Relaxed crystal structures

BaSr2MgO4 (Cmmm), relaxed in r2SCAN:
{"group": "Cmmm", "cell": {"a": 7.17, "b": 10.051, "c": 3.564}, "sites": [["Ba", "2a", 0, 0, 0], ["Sr", "4f", 0.25, 0.25, 0.5], ["Mg", "2b", 0.5, 0, 0], ["O", "4h", 0.2804, 0, 0.5], ["O", "4i", 0, 0.269, 0]]}

MgO (Fm-3m), relaxed in SCAN:
{"group": "Fm-3m", "cell": {"a": 4.185}, "sites": [["Mg", "4a", 0, 0, 0], ["O", "4b", 0.5, 0.5, 0.5]]}
